Relaxed structures from a DFT study of these cases:
- trichloro(cyclopentadienyl)hafnium adsorbed on a full inhibitor layer of (dimethylamino)trimethylsilane (bound by SiMe3(NMe2) + H* → SiC3H9* + C2H7N; 2.8 per nm²) on amorphous SiO2 with 4.1 OH per nm²
- the reaction O-[C3H9Si]* + HfCpCl3 → O-Hf(C5H5)Cl2* + [C3H9Si]Cl (HfCpCl3 = trichloro(cyclopentadienyl)hafnium) at a full inhibitor layer of (dimethylamino)trimethylsilane (bound by SiMe3(NMe2) + H* → SiC3H9* + C2H7N; 2.8 per nm²) on amorphous SiO2 with 4.1 OH per nm²
- the reaction O-H* + HfCpCl3 → O-Hf(C5H5)Cl2* + HCl (HfCpCl3 = trichloro(cyclopentadienyl)hafnium) at a full inhibitor layer of (dimethylamino)trimethylsilane (bound by SiMe3(NMe2) + H* → SiC3H9* + C2H7N; 2.8 per nm²) on amorphous SiO2 with 4.1 OH per nm²
- the reaction O-H* + HfCpCl3 → O-HfCl3* + CpH (HfCpCl3 = trichloro(cyclopentadienyl)hafnium) at a full inhibitor layer of (dimethylamino)trimethylsilane (bound by SiMe3(NMe2) + H* → SiC3H9* + C2H7N; 2.8 per nm²) on amorphous SiO2 with 4.1 OH per nm²
- trichloro(cyclopentadienyl)hafnium adsorbed on a full inhibitor layer of (dimethylamino)trimethylsilane (bound by SiMe3(NMe2) + H* → SiC3H9* + C2H7N; 2.8 per nm²), less one molecule per cell, on amorphous SiO2 with 4.1 OH per nm²
- the reaction O-H* + HfCpCl3 → O-Hf(C5H5)Cl2* + HCl (HfCpCl3 = trichloro(cyclopentadienyl)hafnium) at a full inhibitor layer of (dimethylamino)trimethylsilane (bound by SiMe3(NMe2) + H* → SiC3H9* + C2H7N; 2.8 per nm²), less one molecule per cell, on amorphous SiO2 with 4.1 OH per nm²
- the reaction O-H* + HfCpCl3 → O-HfCl3* + CpH (HfCpCl3 = trichloro(cyclopentadienyl)hafnium) at a full inhibitor layer of (dimethylamino)trimethylsilane (bound by SiMe3(NMe2) + H* → SiC3H9* + C2H7N; 2.8 per nm²), less one molecule per cell, on amorphous SiO2 with 4.1 OH per nm²
- the reaction O-[C3H9Si]* + HfCpCl3 → O-Hf(C5H5)Cl2* + [C3H9Si]Cl (HfCpCl3 = trichloro(cyclopentadienyl)hafnium) at a full inhibitor layer of (dimethylamino)trimethylsilane (bound by SiMe3(NMe2) + H* → SiC3H9* + C2H7N; 2.8 per nm²), less one molecule per cell, on amorphous SiO2 with 4.1 OH per nm²

They can include metastable forms and reference structures, such as a clean host or a free molecule. Learned potentials proposed many of the starting structures, and made any amorphous part.

A slab (C17Cl3H49HfO60Si33), relaxed in r2SCAN+rVV10 with the first 34 atoms held:
163
Lattice="12.0481 0 0 -0.1842 12.0409 0 0 0 32.5" pbc="T T F"
H 6.495 8.504 6
H 1.397 2.37 6.221
H 5.891 4.253 6.189
H 11.44 11.547 6.236
O 0.269 11.591 6.618
O 0.771 2.226 6.933
O 8.161 3.645 7.092
H 10.633 4.226 7.212
Si 6.606 3.958 7.436
Si 6.571 8.685 7.449
Si 0.771 0.764 7.654
O 7.192 10.182 7.744
H 2.94 4.14 7.884
Si 9.444 3.98 8.027
O 5.941 2.668 8.148
O 7.549 7.546 8.092
O 5.076 8.57 8.086
O 2.237 0.405 8.21
O 6.488 5.182 8.481
O 9.145 0.083 8.704
O 11.695 0.874 8.784
O 9.067 5.368 8.81
O 3.884 10.753 8.875
O 9.703 2.679 8.951
Si 7.654 6.183 8.968
Si 7.948 10.878 9.001
Si 3.326 0.06 9.347
Si 10.2 1.178 9.301
Si 4.285 9.267 9.312
O 8.806 9.659 9.647
O 2.968 8.441 9.835
O 6.863 11.426 10.101
O 5.329 9.28 10.562
O 2.308 11.819 10.685
Si 3.006 4.299 9.327
O 3.007 5.895 9.462
O 4.467 1.165 9.662
Si 5.352 2.52 9.653
O 4.373 3.748 9.988
O 1.798 3.588 10.143
O 7.299 6.45 10.517
Si 2.842 7.021 10.578
O 6.545 2.645 10.745
O 10.333 1.099 10.908
Si 9.213 9.497 11.218
O 1.398 6.77 11.281
O 10.684 10.04 11.547
O 11.748 3.258 11.559
O 4.134 7.031 11.578
O 9.044 3.195 11.735
Si 1.315 3.307 11.666
O 9.021 7.975 11.695
Si 7.11 11.49 11.719
Si 10.448 2.375 11.918
Si 7.689 7.086 11.937
Si 4.982 8.392 11.908
Si 7.6 2.478 11.953
Si 1.999 0.284 12.134
O 7.896 0.894 12.067
O 8.196 10.38 12.097
O 1.993 1.92 12.211
O 0.304 11.859 12.387
O 6.423 7.966 12.515
O 1.73 4.564 12.634
Si 1.176 6.099 12.755
O 5.908 11.24 12.779
O 4.02 9.25 12.87
Si 11.38 10.67 12.867
O 8.017 5.983 13.054
O 2.731 11.584 13.253
O 10.669 1.892 13.432
O 7.049 2.908 13.414
O 11.738 6.06 13.409
O 0.221 9.437 13.439
O 1.936 7.196 13.691
O 10.325 11.357 13.915
Si 3.376 10.262 13.951
Si 1.15 8.473 14.362
Si 5.916 11.367 14.422
Si 10.17 0.813 14.527
H 4.228 3.613 14.558
Si 8.346 6.241 14.633
H 1.51 2.137 14.734
H 5.16 5.11 14.688
H 6.726 7.769 14.748
O 6.039 0.896 14.784
O 8.613 1.187 14.823
Si 7.213 1.999 14.763
O 9.739 7.073 14.751
Si 11.251 6.536 14.912
O 2.349 9.417 14.879
O 4.524 10.748 14.958
O 7.121 10.599 15.149
H 1.037 11.368 15.25
C 4.568 4.386 15.253
O 7.13 7.089 15.298
O 8.623 4.894 15.437
O 0.137 7.794 15.423
H 3.678 4.903 15.625
H 0.693 3.383 15.671
H 7.944 4.243 15.692
C 1.28 2.467 15.751
O 10.913 1 15.931
O 6.95 2.976 16.028
O 11.401 5.348 15.972
H 2.23 2.706 16.23
H 9.456 8.962 16.22
C 1.012 11.536 16.325
H 9.97 10.626 16.52
Si 0.365 1.112 16.637
Si 5.541 3.667 16.664
H 2.043 11.519 16.684
C 9.285 9.84 16.843
Si 7.529 10.425 16.773
H 0.475 10.697 16.776
H 4.315 1.523 16.942
H 6.406 8.234 17.15
H 10.088 2.932 17.291
H 8.305 0.741 17.385
H 6.627 5.793 17.381
H 2.641 9.158 17.415
H 5.305 9.605 17.398
H 6.566 0.443 17.558
C 4.595 2.364 17.581
Si 11.12 5.19 17.61
C 6.324 9.241 17.557
C 7.557 0.004 17.681
H 8.923 4.139 17.816
H 9.358 6.919 17.829
C 6.104 4.967 17.865
H 9.536 9.582 17.876
H 3.679 2.788 18.003
C 9.945 3.787 17.952
H 1.249 4.052 17.991
H 10.965 7.633 18.005
H 1.387 5.805 18.147
C 10.355 6.762 18.25
C 2.464 8.619 18.334
H 5.18 1.975 18.416
C 0.753 4.944 18.376
H 5.224 5.374 18.37
C 0.192 1.318 18.475
H 6.751 4.54 18.634
H 4.354 7.481 18.614
H 6.495 9.199 18.636
H 11.926 2.304 18.807
H 7.501 11.848 18.751
H 11.521 0.589 18.86
H 1.159 1.098 18.937
H 10.044 3.441 18.984
C 3.362 7.727 18.964
H 0.453 9.35 18.961
C 1.309 8.718 19.147
Cl 3.662 11.541 19.168
H 10.25 6.717 19.338
H 0.693 4.853 19.463
C 2.755 7.258 20.157
C 1.485 7.868 20.268
Hf 3.167 9.67 20.478
H 3.199 6.577 20.867
H 0.786 7.74 21.079
Cl 5.186 9.131 21.522
Cl 1.807 10.521 22.174

A slab (C17Cl3H49HfO60Si33), relaxed in r2SCAN+rVV10 with the first 34 atoms held:
163
Lattice="12.0481 0 0 -0.1842 12.0409 0 0 0 32.5" pbc="T T F"
H 6.495 8.504 6
H 1.397 2.37 6.221
H 5.891 4.253 6.189
H 11.44 11.547 6.236
O 0.269 11.591 6.618
O 0.771 2.226 6.933
O 8.161 3.645 7.092
H 10.633 4.226 7.212
Si 6.606 3.958 7.436
Si 6.571 8.685 7.449
Si 0.771 0.764 7.654
O 7.192 10.182 7.744
H 2.94 4.14 7.884
Si 9.444 3.98 8.027
O 5.941 2.668 8.148
O 7.549 7.546 8.092
O 5.076 8.57 8.086
O 2.237 0.405 8.21
O 6.488 5.182 8.481
O 9.145 0.083 8.704
O 11.695 0.874 8.784
O 9.067 5.368 8.81
O 3.884 10.753 8.875
O 9.703 2.679 8.951
Si 7.654 6.183 8.968
Si 7.948 10.878 9.001
Si 3.326 0.06 9.347
Si 10.2 1.178 9.301
Si 4.285 9.267 9.312
O 8.806 9.659 9.647
O 2.968 8.441 9.835
O 6.863 11.426 10.101
O 5.329 9.28 10.562
O 2.308 11.819 10.685
Si 3.012 4.297 9.329
O 3.027 5.893 9.454
O 4.471 1.162 9.662
Si 5.358 2.516 9.657
O 4.377 3.742 9.99
O 1.801 3.596 10.15
O 7.294 6.448 10.516
Si 2.856 7.017 10.57
O 6.551 2.64 10.752
O 10.336 1.095 10.909
Si 9.213 9.486 11.214
O 1.412 6.765 11.267
O 10.689 10.024 11.522
O 11.748 3.253 11.567
O 4.143 7.031 11.575
Si 1.316 3.307 11.673
O 9.017 7.965 11.694
Si 7.111 11.48 11.72
O 9.051 3.18 11.759
Si 10.456 2.36 11.932
Si 7.68 7.083 11.938
Si 4.978 8.397 11.911
Si 7.603 2.467 11.966
Si 1.998 0.283 12.133
O 7.897 0.883 12.073
O 8.2 10.371 12.094
O 1.986 1.917 12.214
O 0.31 11.835 12.383
O 6.424 7.98 12.512
O 1.732 4.565 12.64
Si 1.186 6.105 12.74
Si 11.382 10.645 12.846
O 5.911 11.226 12.784
O 4.007 9.244 12.877
O 7.987 5.981 13.062
O 2.742 11.59 13.245
O 10.695 1.861 13.441
O 7.056 2.889 13.432
O 11.733 6.085 13.352
O 0.199 9.401 13.426
O 1.945 7.199 13.685
O 10.317 11.321 13.888
Si 3.365 10.266 13.953
Si 1.142 8.463 14.359
Si 5.918 11.345 14.428
Si 10.19 0.772 14.525
Si 8.317 6.271 14.637
H 4.138 3.205 14.714
H 4.879 4.812 14.709
O 9.736 7.06 14.723
H 6.778 7.884 14.726
O 6.065 0.871 14.805
O 8.642 1.178 14.827
Si 7.234 1.98 14.779
Si 11.243 6.511 14.865
O 2.304 9.457 14.879
H 1.905 1.036 14.955
O 4.519 10.738 14.96
O 7.116 10.561 15.151
C 4.412 4.055 15.345
O 7.133 7.18 15.281
O 0.137 7.751 15.412
O 8.553 4.946 15.486
H 1.323 2.562 15.614
H 7.884 4.273 15.706
H 3.485 4.48 15.742
O 10.948 0.891 15.927
C 1.64 1.55 15.88
O 11.393 5.274 15.866
O 6.97 2.952 16.047
H 0.092 10.33 15.995
H 9.918 10.159 16.19
H 9.201 8.575 16.434
H 2.55 1.622 16.478
Si 5.542 3.555 16.735
Si 0.298 0.641 16.79
C 9.216 9.597 16.805
Si 7.546 10.375 16.769
C 0.421 10.853 16.89
H 1.48 10.646 17.045
H 6.088 8.384 17.119
H 10.155 2.771 17.177
H 6.448 5.831 17.185
H 8.621 0.603 17.347
H 4.631 1.311 17.262
Si 11.203 5.018 17.5
H 3.438 8.664 17.542
H 6.866 0.538 17.553
H 1.297 3.794 17.596
C 6.253 9.341 17.615
H 9 3.987 17.715
H 5.312 9.892 17.666
H -0.14 10.443 17.733
C 7.606 12.011 17.658
C 4.808 2.237 17.812
C 10.02 3.625 17.839
C 6.027 5.015 17.774
H 1.54 5.521 17.85
H 9.595 9.588 17.83
H 9.42 6.646 17.945
C 0.892 4.677 18.096
H 10.974 7.465 18.061
H 0.839 8.371 18.056
H 3.849 2.573 18.218
H 5.131 5.394 18.275
C 10.453 6.535 18.287
C 3.019 8.189 18.415
C 0.097 1.203 18.548
H 6.745 4.734 18.549
H 6.575 9.146 18.642
H 5.457 2.008 18.66
H 0.088 2.279 18.692
C 1.643 8.034 18.691
H 7.729 11.801 18.726
H 10.128 3.274 18.868
H 11.23 0.789 18.977
H 0.936 0.793 19.118
H 0.953 4.51 19.174
Cl 3.41 11.37 19.193
H 10.418 6.42 19.375
C 3.746 7.646 19.503
H 4.821 7.643 19.608
C 1.515 7.38 19.942
H 0.585 7.137 20.433
C 2.813 7.135 20.441
Hf 2.498 9.589 20.407
Cl 0.334 10.308 20.926
H 3.056 6.679 21.388
Cl 3.659 9.619 22.43

A slab (C17Cl3H49HfO60Si33), relaxed in r2SCAN+rVV10 with the first 34 atoms held:
163
Lattice="12.0481 0 0 -0.1842 12.0409 0 0 0 32.5" pbc="T T F"
H 6.495 8.504 6
H 1.397 2.37 6.221
H 5.891 4.253 6.189
H 11.44 11.547 6.236
O 0.269 11.591 6.618
O 0.771 2.226 6.933
O 8.161 3.645 7.092
H 10.633 4.226 7.212
Si 6.606 3.958 7.436
Si 6.571 8.685 7.449
Si 0.771 0.764 7.654
O 7.192 10.182 7.744
H 2.94 4.14 7.884
Si 9.444 3.98 8.027
O 5.941 2.668 8.148
O 7.549 7.546 8.092
O 5.076 8.57 8.086
O 2.237 0.405 8.21
O 6.488 5.182 8.481
O 9.145 0.083 8.704
O 11.695 0.874 8.784
O 9.067 5.368 8.81
O 3.884 10.753 8.875
O 9.703 2.679 8.951
Si 7.654 6.183 8.968
Si 7.948 10.878 9.001
Si 3.326 0.06 9.347
Si 10.2 1.178 9.301
Si 4.285 9.267 9.312
O 8.806 9.659 9.647
O 2.968 8.441 9.835
O 6.863 11.426 10.101
O 5.329 9.28 10.562
O 2.308 11.819 10.685
Si 3.01 4.297 9.329
O 3.025 5.894 9.453
O 4.472 1.161 9.663
Si 5.359 2.517 9.659
O 4.374 3.741 9.993
O 1.797 3.598 10.149
O 7.291 6.457 10.514
Si 2.856 7.017 10.569
O 6.547 2.643 10.76
O 10.334 1.097 10.909
Si 9.208 9.489 11.216
O 1.413 6.765 11.27
O 10.682 10.033 11.521
O 11.749 3.253 11.575
O 4.144 7.03 11.574
Si 1.317 3.309 11.673
O 9.016 7.968 11.701
Si 7.106 11.483 11.719
O 9.05 3.181 11.764
Si 10.455 2.359 11.935
Si 7.682 7.08 11.939
Si 4.979 8.396 11.913
Si 7.602 2.469 11.973
Si 1.995 0.288 12.129
O 7.895 0.884 12.076
O 8.192 10.371 12.097
O 1.993 1.921 12.214
O 0.302 11.851 12.373
O 6.419 7.965 12.524
O 1.738 4.565 12.642
Si 1.19 6.104 12.743
Si 11.386 10.651 12.84
O 5.894 11.234 12.769
O 4.004 9.241 12.879
O 8 5.958 13.04
O 2.731 11.589 13.244
O 10.692 1.857 13.444
O 7.06 2.885 13.444
O 11.738 6.078 13.356
O 0.221 9.41 13.398
O 1.947 7.199 13.692
O 10.333 11.315 13.903
Si 3.357 10.267 13.951
Si 1.142 8.471 14.35
Si 5.908 11.346 14.413
Si 10.197 0.767 14.533
Si 8.34 6.178 14.622
O 9.732 7.012 14.737
H 6.691 7.662 14.743
O 6.06 0.869 14.802
O 8.643 1.15 14.83
Si 7.243 1.963 14.784
H 4.137 3.31 14.851
H 4.948 4.883 14.877
Si 11.256 6.508 14.871
O 2.3 9.462 14.885
H 1.941 0.995 15.008
O 4.51 10.747 14.954
O 7.107 10.553 15.12
O 7.121 7.009 15.307
O 8.64 4.822 15.404
O 0.119 7.779 15.394
C 4.468 4.124 15.501
H 1.399 2.522 15.703
H 7.961 4.193 15.709
O 10.955 0.905 15.934
C 1.675 1.491 15.943
H 3.575 4.574 15.945
O 11.468 5.295 15.892
H 0.074 10.31 16.009
O 7.005 2.911 16.074
H 9.852 10.074 16.215
H 9.109 8.497 16.421
H 2.573 1.512 16.563
Si 7.476 10.321 16.744
Si 0.286 0.619 16.816
Si 5.619 3.518 16.829
C 9.131 9.512 16.809
C 0.35 10.822 16.928
H 6.011 8.331 17.001
H 1.39 10.588 17.16
H 4.65 1.28 17.285
H 10.247 2.864 17.286
H 8.588 0.515 17.372
H 6.558 5.76 17.388
Si 11.329 5.101 17.54
C 6.131 9.289 17.51
H 5.18 9.826 17.488
H 6.829 0.487 17.551
H 1.467 3.923 17.63
H 2.843 8.765 17.592
H 11.764 10.418 17.72
C 7.553 11.938 17.666
H 9.114 4.122 17.762
H 9.489 9.481 17.841
C 4.852 2.183 17.863
C 10.122 3.741 17.921
C 6.198 4.89 17.939
H 11.182 7.557 17.914
H 1.642 5.651 17.95
C 1.016 4.775 18.144
H 9.6 6.788 18.066
H 3.902 2.534 18.277
C 10.664 6.674 18.29
C 2.71 8.251 18.533
C 0.078 1.208 18.567
H 6.988 4.545 18.611
H 5.356 5.201 18.562
H 6.381 9.094 18.557
H 5.491 1.908 18.705
H 0.174 2.283 18.697
H 7.654 11.711 18.733
H 4.687 7.291 18.855
H 11.156 0.901 18.966
H 10.204 3.424 18.963
H 0.644 8.831 19.131
H 0.853 0.726 19.171
H 1.048 4.577 19.218
C 3.678 7.463 19.194
C 1.548 8.282 19.344
Cl 3.33 11.389 19.303
H 10.771 6.652 19.378
C 3.112 6.994 20.407
C 1.793 7.494 20.494
Hf 3.308 9.451 20.618
H 3.615 6.39 21.147
H 1.107 7.34 21.312
Cl 5.489 9.23 21.429
Cl 2.043 10.07 22.48

A slab (C12H44O60Si33), relaxed in r2SCAN+rVV10 with the first 34 atoms held:
149
Lattice="12.0481 0 0 -0.1842 12.0409 0 0 0 27.5" pbc="T T F"
H 6.495 8.504 6
H 1.397 2.37 6.221
H 5.891 4.253 6.189
H 11.44 11.547 6.235
O 0.269 11.591 6.618
O 0.771 2.226 6.933
O 8.161 3.645 7.092
H 10.633 4.226 7.212
Si 6.606 3.958 7.436
Si 6.571 8.685 7.449
Si 0.771 0.764 7.654
O 7.192 10.182 7.743
H 2.94 4.14 7.884
Si 9.444 3.98 8.027
O 5.941 2.668 8.148
O 7.549 7.546 8.092
O 5.076 8.57 8.086
O 2.237 0.405 8.21
O 6.488 5.182 8.481
O 9.145 0.083 8.704
O 11.695 0.874 8.784
O 9.067 5.368 8.81
O 3.884 10.753 8.875
O 9.703 2.679 8.951
Si 7.654 6.183 8.968
Si 7.948 10.878 9
Si 3.326 0.06 9.347
Si 10.2 1.178 9.301
Si 4.285 9.267 9.312
O 8.806 9.659 9.647
O 2.968 8.441 9.835
O 6.863 11.426 10.101
O 5.329 9.28 10.562
O 2.308 11.819 10.685
Si 3.006 4.3 9.327
O 3.005 5.895 9.462
O 4.467 1.165 9.662
Si 5.352 2.521 9.654
O 4.372 3.749 9.987
O 1.797 3.589 10.142
O 7.299 6.454 10.515
Si 2.841 7.021 10.578
O 6.542 2.647 10.749
O 10.332 1.102 10.909
Si 9.211 9.497 11.218
O 1.397 6.769 11.283
O 10.681 10.043 11.541
O 11.747 3.26 11.559
O 4.133 7.031 11.578
O 9.041 3.195 11.742
Si 1.315 3.308 11.665
O 9.019 7.976 11.7
Si 7.11 11.49 11.718
Si 10.447 2.377 11.919
Si 7.688 7.084 11.938
Si 4.981 8.392 11.908
Si 7.597 2.478 11.959
Si 2 0.286 12.133
O 7.894 0.894 12.068
O 8.195 10.38 12.097
O 1.994 1.922 12.21
O 0.303 11.864 12.381
O 6.421 7.961 12.519
O 1.732 4.564 12.634
Si 1.176 6.098 12.757
O 5.905 11.238 12.774
O 4.017 9.251 12.867
Si 11.381 10.672 12.859
O 8.016 5.971 13.044
O 2.73 11.588 13.255
O 10.673 1.894 13.433
O 7.046 2.903 13.423
O 11.74 6.049 13.414
O 0.221 9.438 13.425
O 1.931 7.197 13.695
Si 3.372 10.262 13.95
O 10.329 11.359 13.911
Si 1.146 8.479 14.357
Si 5.916 11.357 14.417
Si 10.173 0.813 14.525
H 4.22 3.521 14.599
Si 8.347 6.197 14.627
H 1.504 2.106 14.732
O 6.041 0.884 14.786
O 8.616 1.18 14.818
Si 7.214 1.989 14.767
H 5.111 5.041 14.755
O 9.732 7.041 14.755
H 6.691 7.682 14.765
Si 11.254 6.534 14.914
O 2.34 9.424 14.873
O 4.524 10.744 14.954
O 7.122 10.587 15.139
C 4.533 4.294 15.306
O 7.123 7.016 15.312
H 0.999 11.305 15.32
O 8.643 4.834 15.402
O 0.122 7.806 15.412
H 0.726 3.369 15.681
H 7.955 4.213 15.702
H 3.629 4.785 15.678
C 1.293 2.438 15.752
O 10.91 0.999 15.933
O 6.951 2.945 16.048
O 11.431 5.365 15.994
H 2.254 2.654 16.221
H 9.445 8.899 16.207
H 9.982 10.566 16.407
C 0.991 11.513 16.388
Si 0.358 1.105 16.648
Si 5.532 3.592 16.708
H 2.03 11.495 16.726
C 9.302 9.806 16.794
Si 7.553 10.403 16.755
H 0.46 10.694 16.879
H 4.338 1.424 16.97
H 6.437 8.217 17.184
H 8.378 0.71 17.352
H 10.097 3.012 17.374
H 6.665 5.683 17.403
H 5.324 9.572 17.412
H 6.641 0.444 17.562
C 4.611 2.257 17.622
Si 11.195 5.246 17.64
C 6.352 9.234 17.565
C 7.441 12.026 17.666
H 9.593 9.595 17.826
H 8.97 4.272 17.855
C 6.083 4.904 17.899
H 9.508 7.044 17.877
H 3.693 2.674 18.045
C 9.977 3.889 18.012
H 1.33 4.088 17.978
H 11.14 7.696 18.062
H 1.47 5.837 18.167
C 10.499 6.844 18.293
C 0.836 4.972 18.383
H 5.212 5.384 18.351
C 0.166 1.362 18.48
H 5.203 1.867 18.453
H 6.536 9.209 18.643
H 6.684 4.477 18.705
H 7.594 11.829 18.731
H 11.915 2.362 18.779
H 11.48 0.654 18.873
H 1.124 1.139 18.959
H 10.053 3.568 19.055
H 10.393 6.785 19.38
H 0.782 4.861 19.469

A slab (C12H44O60Si33), relaxed in r2SCAN+rVV10 with the first 34 atoms held:
149
Lattice="12.0481 0 0 -0.1842 12.0409 0 0 0 27.5" pbc="T T F"
H 6.495 8.504 6
H 1.397 2.37 6.221
H 5.891 4.253 6.189
H 11.44 11.547 6.235
O 0.269 11.591 6.618
O 0.771 2.226 6.933
O 8.161 3.645 7.092
H 10.633 4.226 7.212
Si 6.606 3.958 7.436
Si 6.571 8.685 7.449
Si 0.771 0.764 7.654
O 7.192 10.182 7.743
H 2.94 4.14 7.884
Si 9.444 3.98 8.027
O 5.941 2.668 8.148
O 7.549 7.546 8.092
O 5.076 8.57 8.086
O 2.237 0.405 8.21
O 6.488 5.182 8.481
O 9.145 0.083 8.704
O 11.695 0.874 8.784
O 9.067 5.368 8.81
O 3.884 10.753 8.875
O 9.703 2.679 8.951
Si 7.654 6.183 8.968
Si 7.948 10.878 9
Si 3.326 0.06 9.347
Si 10.2 1.178 9.301
Si 4.285 9.267 9.312
O 8.806 9.659 9.647
O 2.968 8.441 9.835
O 6.863 11.426 10.101
O 5.329 9.28 10.562
O 2.308 11.819 10.685
Si 3.009 4.31 9.331
O 3.006 5.902 9.486
O 4.468 1.166 9.662
Si 5.356 2.518 9.657
O 4.373 3.746 9.989
O 1.79 3.62 10.152
O 7.348 6.456 10.529
Si 2.844 7.033 10.599
O 6.549 2.636 10.756
O 10.352 1.093 10.906
Si 9.206 9.499 11.212
O 1.404 6.788 11.325
O 10.682 10.081 11.434
O 11.76 3.271 11.601
O 4.127 7.049 11.605
O 9.061 3.186 11.74
Si 1.333 3.339 11.682
O 9.049 7.987 11.736
Si 7.112 11.497 11.711
Si 10.464 2.359 11.911
Si 5.001 8.399 11.928
Si 7.61 2.469 11.965
Si 7.723 7.076 11.974
Si 2.011 0.328 12.121
O 7.933 0.889 12.067
O 8.177 10.368 12.09
O 2.029 1.96 12.21
O 0.296 11.943 12.341
O 6.436 7.932 12.517
O 1.756 4.589 12.659
Si 11.389 10.712 12.74
O 5.87 11.297 12.728
Si 1.204 6.124 12.805
O 4.03 9.271 12.887
O 8.109 5.945 13.044
O 0.287 9.492 13.239
O 2.745 11.646 13.24
O 10.669 1.892 13.442
O 7.071 2.898 13.428
O 11.789 6.02 13.519
O 1.921 7.263 13.737
O 10.277 11.324 13.765
Si 3.383 10.322 13.937
H 10.048 3.817 14.13
Si 1.127 8.595 14.287
Si 5.927 11.388 14.374
Si 10.173 0.735 14.481
H 4.205 3.038 14.511
Si 8.663 5.612 14.533
O 9.33 4.137 14.681
H 4.852 4.673 14.713
O 6.107 0.899 14.788
Si 7.272 2.022 14.802
O 8.656 1.173 14.864
O 2.278 9.566 14.858
O 4.531 10.804 14.944
Si 11.37 6.572 15.024
O 9.771 6.73 14.961
O 7.147 10.559 14.985
H 1.548 1.909 15.105
C 4.355 3.847 15.23
O 0.009 8.033 15.308
H 3.366 4.19 15.541
O 7.457 5.64 15.599
O 11.004 0.72 15.83
H 9.571 8.975 15.774
H 0.691 3.262 15.859
H 7.323 4.756 15.978
C 1.221 2.328 16.063
O 6.926 2.945 16.091
O 11.921 5.635 16.217
H 6.53 7.742 16.152
H 2.865 6.27 16.347
Si 7.467 10.011 16.532
H 1.417 11.179 16.457
H 2.123 2.562 16.626
C 9.269 9.604 16.609
H 9.884 10.507 16.595
Si 5.375 3.296 16.685
H 5.317 8.85 16.817
H 4.422 0.995 16.903
Si 0.133 1.088 16.919
H 2.331 7.868 16.868
C 6.368 8.551 16.866
C 2.379 6.817 17.158
C 0.901 11.586 17.329
H 7.772 0.261 17.507
H 5.815 5.624 17.488
H 9.486 9.061 17.532
C 4.656 1.826 17.57
Si 0.701 6.128 17.598
H 0.24 10.808 17.72
C 7.069 11.369 17.745
H 5.997 11.569 17.769
C 5.59 4.657 17.938
H 6.556 8.147 17.865
H 11.631 8.318 17.901
H 3.037 6.756 18.029
H 3.736 2.129 18.079
H 1.659 11.792 18.09
H 10.66 2.556 18.208
H 5.345 1.474 18.34
H 1.461 3.845 18.269
C 11.27 1.678 18.43
H 4.662 4.759 18.507
C 11.736 7.409 18.493
H 6.385 4.414 18.648
C 0.913 4.668 18.726
H 10.737 7.033 18.726
H 10.596 0.879 18.753
H 7.37 11.068 18.753
H -0.048 4.285 19.071
H 11.931 1.916 19.264
H 0.172 7.675 19.437
H 1.473 4.996 19.606
